Relaxed structures from a DFT study of CH3N(CH)CH2 adsorbed on Al/Ir-terminated IrAl(110)

They can include metastable forms and reference structures, such as a clean host or a free molecule. Learned potentials proposed many of the starting structures, and made any amorphous part.

A slab (Al32C3H6Ir32N), relaxed in rev-vdW-DF2 with the first 32 atoms held:
74
Lattice="10.4141 0 0 -3.4714 9.8185 0 0 0 25" pbc="T T F"
Ir 0.868 1.227 6
Al 3.471 1.227 6
Ir 6.075 1.227 6
Al 8.678 1.227 6
Al 0 3.682 6
Ir 2.603 3.682 6
Al 5.207 3.682 6
Ir 7.81 3.682 6
Ir -0.868 6.136 6
Al 1.736 6.136 6
Ir 4.339 6.136 6
Al 6.943 6.136 6
Al -1.736 8.591 6
Ir 0.868 8.591 6
Al 3.471 8.591 6
Ir 6.075 8.591 6
Al 0 0 8.126
Ir 2.603 0 8.126
Al 5.207 0 8.126
Ir 7.81 0 8.126
Ir -0.868 2.455 8.126
Al 1.736 2.455 8.126
Ir 4.339 2.455 8.126
Al 6.943 2.455 8.126
Al -1.736 4.909 8.126
Ir 0.868 4.909 8.126
Al 3.471 4.909 8.126
Ir 6.075 4.909 8.126
Ir -2.603 7.364 8.126
Al 0 7.364 8.126
Ir 2.603 7.364 8.126
Al 5.207 7.364 8.126
Ir 0.865 1.227 10.196
Ir 6.077 1.228 10.198
Ir 2.567 3.701 10.209
Ir 7.811 3.679 10.196
Ir -0.838 6.108 10.209
Ir 4.303 6.168 10.214
Ir 0.91 8.568 10.214
Ir 6.075 8.593 10.198
Al 3.471 1.225 10.261
Al 8.679 1.227 10.262
Al -0.011 3.666 10.31
Al 5.202 3.687 10.279
Al 1.732 6.131 10.313
Al 6.941 6.136 10.261
Al -1.729 8.588 10.279
Al 3.487 8.613 10.304
Ir 2.621 0.014 12.274
Ir 7.84 0.042 12.295
Ir 4.321 2.439 12.273
Ir 9.517 2.413 12.293
Ir 6.082 4.93 12.274
Ir 7.803 7.341 12.273
Ir 0.885 4.934 12.442
Al 3.514 4.872 12.44
Ir 2.58 7.331 12.444
Al -0.049 7.392 12.44
Al 5.226 0.013 12.485
Al 1.715 2.443 12.479
Al 6.914 2.473 12.537
Al 8.675 4.886 12.479
Al 5.213 7.386 12.484
Al -3.444 9.798 12.537
C 2.443 7.126 14.412
C 1.002 5.101 14.567
H 1.421 4.18 15.01
H -0.005 5.203 15.007
N 1.801 6.215 15.123
H 2.959 7.848 15.062
C 1.829 6.241 16.588
H 2.432 7.086 16.938
H 2.259 5.301 16.966
H 0.804 6.336 16.976

A slab (Al32C3H6Ir32N), relaxed in rev-vdW-DF2 with the first 32 atoms held:
74
Lattice="10.4141 0 0 -3.4714 9.8185 0 0 0 25" pbc="T T F"
Ir 0.868 1.227 6
Al 3.471 1.227 6
Ir 6.075 1.227 6
Al 8.678 1.227 6
Al 0 3.682 6
Ir 2.603 3.682 6
Al 5.207 3.682 6
Ir 7.81 3.682 6
Ir -0.868 6.136 6
Al 1.736 6.136 6
Ir 4.339 6.136 6
Al 6.943 6.136 6
Al -1.736 8.591 6
Ir 0.868 8.591 6
Al 3.471 8.591 6
Ir 6.075 8.591 6
Al 0 0 8.126
Ir 2.603 0 8.126
Al 5.207 0 8.126
Ir 7.81 0 8.126
Ir -0.868 2.455 8.126
Al 1.736 2.455 8.126
Ir 4.339 2.455 8.126
Al 6.943 2.455 8.126
Al -1.736 4.909 8.126
Ir 0.868 4.909 8.126
Al 3.471 4.909 8.126
Ir 6.075 4.909 8.126
Ir -2.603 7.364 8.126
Al 0 7.364 8.126
Ir 2.603 7.364 8.126
Al 5.207 7.364 8.126
Ir 0.924 1.178 10.238
Ir 6.086 1.242 10.183
Ir 2.603 3.681 10.201
Ir 7.809 3.683 10.194
Ir -0.879 6.126 10.186
Ir 4.289 6.175 10.23
Ir 0.858 8.602 10.207
Ir 6.075 8.59 10.209
Al 3.481 1.236 10.3
Al 8.698 1.23 10.265
Al -0.004 3.653 10.26
Al 5.207 3.707 10.262
Al 1.726 6.136 10.291
Al 6.922 6.133 10.27
Al -1.742 8.573 10.298
Al 3.474 8.598 10.307
Ir 7.853 0.042 12.292
Al 5.306 0.07 12.337
Ir 9.551 2.438 12.278
Ir 4.366 2.517 12.278
Ir 0.832 4.86 12.26
Ir 6.061 4.92 12.282
Ir 7.779 7.328 12.291
Al -0.063 7.302 12.363
Ir 2.529 7.355 12.393
Al 1.734 2.451 12.497
Al 3.457 4.928 12.523
Al 8.651 4.868 12.542
Al 5.166 7.371 12.523
Al -3.439 9.817 12.54
Ir -0.808 9.812 12.452
Al 6.967 2.493 12.559
C 0.184 9.813 14.208
C 1.525 7.706 14.336
H 0.662 7.038 14.545
H 3.5 0.898 14.809
N 1.12 9.046 14.793
H 2.314 7.356 15.011
H 2.937 9.571 15.704
C 1.864 9.537 15.959
H 4.998 0.728 16.217
H 1.716 8.859 16.812
